Relaxed structures: R-3m Sr3P2O8(01-15) on I4/mmm Ba2ZnN2(110)

2 cells of Sr3P2O8(01-15) on 3 of Ba2ZnN2(110), with [2-1-10] along [3-3-1]; the film is strained by +4.8% and −0.6% in the plane and −1.3% along its normal. The learned potential PET-MAD placed the film on the substrate, for up to three pairs of terminations. DFT then relaxed up to 6 Å on each side of the interface, with the rest of the substrate held and the rest of the film rigid, and the same atoms of each slab alone.

The interface (48 Ba, 48 N, 96 O, 24 P, 36 Sr and 24 Zn atoms), relaxed in r2SCAN+rVV10:
276
Lattice="-8.7945 -6.4571 0 8.7945 -6.4571 0 0 0 53.76" pbc="T T F"
Ba 0 -10.822 7.028
Ba -2.93 -8.548 7.028
Ba 2.933 -8.548 7.028
Ba -2.931 -4.365 7.028
Ba 2.932 -4.365 7.028
Ba 0.001 -2.091 7.028
Zn -5.873 -6.461 7.055
Zn -0.01 -6.461 7.055
Zn 5.853 -6.461 7.055
N -5.887 -8.277 7.171
N -0.024 -8.277 7.171
N 5.839 -8.277 7.171
N -5.868 -4.646 7.168
N -0.005 -4.646 7.168
N 5.858 -4.646 7.168
N -0.006 -11.095 9.845
N -2.942 -8.276 9.845
N 2.921 -8.276 9.845
N -2.938 -4.638 9.845
N 2.925 -4.638 9.845
N -0.011 -1.819 9.845
Ba -5.866 -8.456 9.942
Ba -0.003 -8.456 9.942
Ba 5.86 -8.456 9.942
Zn -2.937 -6.457 9.851
Zn 2.926 -6.457 9.851
Zn 8.789 -6.457 9.851
Ba -5.864 -4.455 9.94
Ba -0.001 -4.455 9.94
Ba 5.862 -4.455 9.94
Ba 0 -10.908 12.858
Ba -2.931 -8.463 12.858
Ba 2.932 -8.463 12.858
N -5.863 -8.281 12.858
N 0 -8.281 12.858
N 5.863 -8.281 12.858
Zn -5.863 -6.457 12.858
Zn 0 -6.457 12.858
Zn 5.863 -6.457 12.858
N -5.863 -4.633 12.858
N 0 -4.633 12.858
N 5.863 -4.633 12.858
Ba -2.931 -4.451 12.858
Ba 2.932 -4.451 12.858
Ba 0 -2.006 12.858
N 0 -11.09 15.79
Ba -5.863 -8.463 15.79
Ba 0 -8.463 15.79
Ba 5.863 -8.463 15.79
N -2.931 -8.281 15.79
N 2.932 -8.281 15.79
Zn -2.932 -6.457 15.79
Zn 2.932 -6.457 15.79
N -2.931 -4.633 15.79
N 2.932 -4.633 15.79
Ba -5.863 -4.451 15.79
Ba 0 -4.451 15.79
Ba 5.863 -4.451 15.79
N 0 -1.824 15.79
Zn 0 0 15.79
Ba 0 -10.908 18.721
Ba -2.931 -8.463 18.721
Ba 2.932 -8.463 18.721
N -5.863 -8.281 18.721
N 0 -8.281 18.721
N 5.863 -8.281 18.721
Zn -5.863 -6.457 18.721
Zn 0 -6.457 18.721
Zn 5.863 -6.457 18.721
N -5.863 -4.633 18.721
N 0 -4.633 18.721
N 5.863 -4.633 18.721
Ba -2.931 -4.451 18.721
Ba 2.932 -4.451 18.721
Ba 0 -2.006 18.721
N 0 -11.09 21.653
Ba -5.863 -8.463 21.653
Ba 0 -8.463 21.653
Ba 5.863 -8.463 21.653
N -2.931 -8.281 21.653
N 2.932 -8.281 21.653
Zn -2.932 -6.457 21.653
Zn 2.932 -6.457 21.653
N -2.931 -4.633 21.653
N 2.932 -4.633 21.653
Ba -5.863 -4.451 21.653
Ba 0 -4.451 21.653
Ba 5.863 -4.451 21.653
N 0 -1.824 21.653
Zn 0 0 21.653
Ba -0.023 -2.034 24.435
N 5.905 -8.246 24.52
Ba -2.905 -8.455 24.594
Ba 2.951 -8.478 24.596
Zn 0.008 -6.517 24.625
Zn 5.845 -6.429 24.591
N -5.941 -4.686 24.602
N 0.045 -4.703 24.568
Ba -2.968 -4.468 24.559
Ba 2.905 -4.495 24.579
Ba 0.006 -10.957 24.65
N -5.726 -8.329 24.699
N -0.017 -8.34 24.658
Zn -5.848 -6.498 24.651
N 5.774 -4.607 24.666
N 0.167 -1.717 26.98
N -2.908 -4.803 27.175
N 3.313 -8.118 27.27
Zn -0.033 -12.884 27.412
Ba -6.033 -8.441 27.417
Ba 5.985 -8.406 27.405
Ba -0.158 -4.268 27.393
Ba 0.047 -8.505 27.58
Zn 2.885 -6.396 27.626
Ba 5.778 -4.413 27.597
Ba -5.749 -4.267 27.641
N -0.254 -11.102 27.725
Zn -2.876 -6.535 27.69
N 2.412 -4.666 27.983
N -2.765 -8.311 28.116
O 5.729 -6.212 29.687
O 1.498 -9.37 29.756
O -6.136 -6.034 29.773
O -1.75 -2.729 29.795
O -4.284 -4.298 30.003
O 0.163 -7.227 30.145
O 0.285 -1.108 30.087
O 4.535 -4.029 30.286
Sr 0.251 -11.584 30.431
Sr 2.035 -5.332 30.592
Sr -2.546 -8.574 30.65
P -5.085 -5.393 30.714
P -0.62 -2.17 30.694
P 0.938 -8.406 30.808
Sr 4.649 -8.445 30.797
P 5.315 -5.252 30.82
Sr -1.856 -5.115 30.816
O 0.313 -3.41 30.992
Sr 2.604 -1.912 30.982
O -4.101 -6.541 31.111
O -2.223 -11.188 31.579
O 2.121 -7.838 31.65
O -0.024 -9.243 31.695
O 4.416 -6.09 31.77
O -5.765 -4.841 31.97
O -1.273 -1.676 31.999
O -4.159 -8.813 32.727
O -1.784 -7.103 32.739
O 0.244 -5.597 32.684
O -2.844 -4.077 32.704
O -7.13 -7.391 32.835
O 2.642 -3.898 32.779
O 0.188 -11.784 33.176
O 4.54 -8.518 33.265
Sr 1.972 -9.807 33.603
Sr 6.473 -6.564 33.601
P -0.612 -6.517 33.581
P 3.814 -3.314 33.627
Sr -4.197 -6.457 33.717
Sr 0.189 -3.253 33.697
Sr -1.585 -9.609 33.796
P -7.775 -6.442 33.849
Sr 2.81 -6.398 33.819
P -3.393 -3.212 33.846
O 0.271 -7.675 34.12
O 4.738 -4.457 34.11
O -6.641 -5.812 34.709
O -2.226 -2.619 34.679
O 0.105 -0.854 34.749
O -1.186 -5.712 34.758
O -4.265 -4.109 34.75
O 3.257 -2.555 34.833
O -2.644 -8.405 35.618
O 1.753 -5.176 35.618
O -1.659 -11.586 35.726
O 0.316 -10.013 35.668
O 2.738 -8.357 35.726
O 4.714 -6.784 35.668
O -4.17 -6.493 36.248
O 0.227 -3.264 36.248
P -0.509 -10.96 36.569
Sr -6.682 -7.745 36.576
P 3.888 -7.732 36.569
Sr -2.285 -4.517 36.576
Sr 0.318 -7.672 36.673
Sr 4.715 -4.443 36.673
P -3.25 -7.614 36.781
Sr -5.873 -4.374 36.774
P 1.147 -4.386 36.781
Sr -1.476 -1.146 36.774
O 0.412 -12.083 37.098
O 4.81 -8.854 37.098
O -2.101 -6.987 37.623
O 2.296 -3.759 37.623
O -1.111 -10.172 37.734
O -4.077 -8.56 37.681
O 3.286 -6.943 37.734
O 0.32 -5.332 37.681
O 1.852 -9.602 38.588
O 6.249 -6.373 38.588
O -3.982 -4.753 38.638
O 0.415 -1.524 38.638
O -5.957 -6.326 38.696
O -1.56 -3.097 38.696
O 0.326 -7.69 39.218
O 4.723 -4.461 39.218
Sr -2.186 -8.942 39.546
P -4.808 -5.7 39.539
Sr 2.211 -5.714 39.546
P -0.41 -2.472 39.539
Sr 0.416 -12.097 39.643
Sr 4.814 -8.869 39.643
Sr -1.377 -5.571 39.744
Sr 3.02 -2.343 39.744
P 1.246 -8.811 39.751
P 5.643 -5.583 39.751
O -3.886 -6.823 40.068
O 0.511 -3.594 40.068
O -2.002 -11.413 40.593
O 2.395 -8.184 40.593
O 0.419 -9.758 40.651
O 4.816 -6.529 40.651
O -5.41 -4.912 40.705
O -1.013 -1.683 40.705
O -3.786 -9.222 41.604
O -6.844 -7.57 41.558
O 0.611 -5.993 41.604
O -2.447 -4.341 41.558
O -1.413 -7.508 41.655
O 2.984 -4.279 41.655
O 0.449 -12.089 42.193
O 4.847 -8.86 42.193
Sr 2.287 -10.119 42.436
Sr 6.684 -6.891 42.436
P -0.281 -6.872 42.513
P 4.117 -3.643 42.513
Sr -3.807 -6.857 42.667
P -7.411 -6.755 42.718
Sr 0.59 -3.629 42.667
P -3.014 -3.527 42.718
Sr -1.293 -9.968 42.821
Sr 3.104 -6.74 42.821
O 0.579 -8 43.151
O 4.976 -4.771 43.151
O -6.23 -6.138 43.514
O -1.833 -2.91 43.514
O -0.903 -5.987 43.594
O -3.843 -4.462 43.63
O 3.494 -2.759 43.594
O 0.554 -1.234 43.63
O -2.433 -8.484 44.406
O 1.964 -5.255 44.406
O 0.907 -10.46 44.554
O 5.304 -7.231 44.554
O -1.22 -11.815 44.923
O 3.178 -8.587 44.923
O -3.99 -6.681 45.333
O 0.407 -3.452 45.333
Sr -5.495 -4.619 45.443
Sr -1.097 -1.39 45.443
Sr -6.211 -8.168 45.526
Sr -1.813 -4.939 45.526
P 0.09 -11.286 45.616
P 4.488 -8.057 45.616
Sr 0.38 -8.053 45.745
P -3.019 -7.881 45.712
Sr 4.778 -4.824 45.745
P 1.379 -4.653 45.712
O -7.856 -6.063 46.068
O -3.458 -2.834 46.068
O -3.887 -8.908 46.432
O 0.51 -5.679 46.432
O -1.873 -7.256 46.508
O 2.525 -4.027 46.508
O -0.209 -10.308 46.733
O 4.188 -7.08 46.733

The strained slab of R-3m Sr3P2O8(01-15) alone (96 O, 24 P and 36 Sr atoms), relaxed in r2SCAN+rVV10:
156
Lattice="-8.7945 -6.4571 0 8.7945 -6.4571 0 0 0 30.24" pbc="T T F"
O 0.984 -9.431 6.559
O 5.371 -6.205 6.557
O -6.174 -6.037 6.785
O -1.78 -2.804 6.79
O -4.156 -4.391 6.851
O 0.239 -1.161 6.854
O -0.204 -7.241 7.228
O 4.19 -4.012 7.229
Sr 0.363 -11.699 7.543
Sr 4.751 -8.472 7.54
P -5.027 -5.41 7.576
P -0.631 -2.181 7.579
P 0.662 -8.463 7.677
P 5.056 -5.235 7.675
Sr -1.83 -5.124 7.759
Sr 2.567 -1.897 7.759
Sr -2.548 -8.661 7.853
Sr 1.849 -5.431 7.853
O -4.056 -6.611 7.963
O 0.34 -3.383 7.961
O 1.961 -7.917 8.375
O 6.358 -4.69 8.369
O -0.154 -9.299 8.731
O 4.243 -6.07 8.733
O -5.61 -4.8 8.879
O -1.208 -1.573 8.886
O -4.206 -8.828 9.673
O -7.123 -7.318 9.7
O 0.191 -5.599 9.674
O -2.727 -4.093 9.701
O -1.817 -7.143 9.809
O 2.58 -3.914 9.809
O 0.174 -11.764 10.122
O 4.571 -8.536 10.12
Sr 2.025 -9.783 10.463
Sr 6.42 -6.554 10.462
P -0.621 -6.54 10.597
Sr -4.254 -6.443 10.626
P 3.776 -3.311 10.597
Sr 0.143 -3.214 10.626
P -7.763 -6.429 10.77
P -3.366 -3.201 10.769
Sr -1.546 -9.637 10.851
Sr 2.85 -6.409 10.851
O 0.318 -7.677 11.08
O 4.715 -4.448 11.08
O -6.635 -5.786 11.627
O -2.239 -2.559 11.627
O -4.261 -4.082 11.673
O 0.139 -0.854 11.673
O -1.141 -5.747 11.798
O 3.257 -2.518 11.798
O 0.321 -10.004 12.625
O -2.64 -8.395 12.575
O 4.718 -6.775 12.625
O 1.757 -5.167 12.575
O -1.654 -11.577 12.683
O 2.743 -8.348 12.683
O -4.165 -6.483 13.205
O 0.232 -3.255 13.205
P -0.504 -10.951 13.526
Sr -6.678 -7.736 13.533
P 3.893 -7.723 13.526
Sr -2.28 -4.507 13.533
Sr 0.322 -7.662 13.63
Sr 4.719 -4.434 13.63
P -3.245 -7.605 13.738
Sr -5.869 -4.365 13.731
P 1.152 -4.377 13.738
Sr -1.471 -1.136 13.731
O 0.417 -12.074 14.055
O 4.814 -8.845 14.055
O -4.072 -8.551 14.638
O -2.096 -6.978 14.58
O 0.325 -5.323 14.638
O 2.301 -3.749 14.58
O -1.107 -10.163 14.692
O 3.291 -6.934 14.692
O 1.856 -9.592 15.545
O 6.253 -6.364 15.545
O -3.978 -4.744 15.595
O 0.42 -1.515 15.595
O -5.953 -6.316 15.653
O -1.555 -3.088 15.653
O 0.331 -7.68 16.175
O 4.728 -4.452 16.175
Sr -2.182 -8.933 16.503
P -4.803 -5.691 16.496
Sr 2.216 -5.704 16.503
P -0.406 -2.463 16.496
Sr 0.421 -12.088 16.6
Sr 4.818 -8.859 16.6
P 1.251 -8.802 16.708
Sr -1.373 -5.562 16.701
P 5.648 -5.574 16.708
Sr 3.025 -2.334 16.701
O -3.882 -6.814 17.025
O 0.516 -3.585 17.025
O -1.998 -11.403 17.55
O 0.424 -9.748 17.608
O 2.4 -8.175 17.55
O 4.821 -6.52 17.608
O -5.405 -4.903 17.662
O -1.008 -1.674 17.662
O -6.84 -7.561 18.515
O -2.442 -4.332 18.515
O -3.782 -9.212 18.561
O -1.409 -7.498 18.612
O 0.616 -5.984 18.561
O 2.989 -4.27 18.612
O 0.454 -12.079 19.15
O 4.851 -8.851 19.15
Sr 2.291 -10.11 19.393
Sr 6.688 -6.882 19.393
P -0.276 -6.863 19.47
P 4.121 -3.634 19.47
Sr -3.802 -6.848 19.624
Sr 0.595 -3.619 19.624
P -7.407 -6.746 19.675
P -3.009 -3.518 19.675
Sr -1.288 -9.959 19.778
Sr 3.109 -6.731 19.778
O 0.584 -7.991 20.108
O 4.981 -4.762 20.108
O -6.225 -6.129 20.471
O -1.828 -2.9 20.471
O -0.898 -5.978 20.551
O -3.839 -4.453 20.587
O 3.499 -2.75 20.551
O 0.559 -1.224 20.587
O -2.428 -8.474 21.363
O 1.969 -5.246 21.363
O 0.911 -10.451 21.511
O 5.308 -7.222 21.511
O -1.215 -11.806 21.88
O 3.182 -8.578 21.88
O -3.986 -6.671 22.29
O 0.411 -3.443 22.29
Sr -5.49 -4.61 22.4
Sr -1.093 -1.381 22.4
Sr -6.206 -8.159 22.483
Sr -1.809 -4.93 22.483
P 0.095 -11.277 22.573
P 4.492 -8.048 22.573
Sr 0.385 -8.044 22.702
P -3.014 -7.872 22.669
Sr 4.782 -4.815 22.702
P 1.383 -4.644 22.669
O -7.851 -6.054 23.025
O -3.454 -2.825 23.025
O -3.882 -8.899 23.389
O 0.515 -5.67 23.389
O -1.868 -7.247 23.465
O 2.529 -4.018 23.465
O -0.205 -10.299 23.69
O 4.192 -7.07 23.69
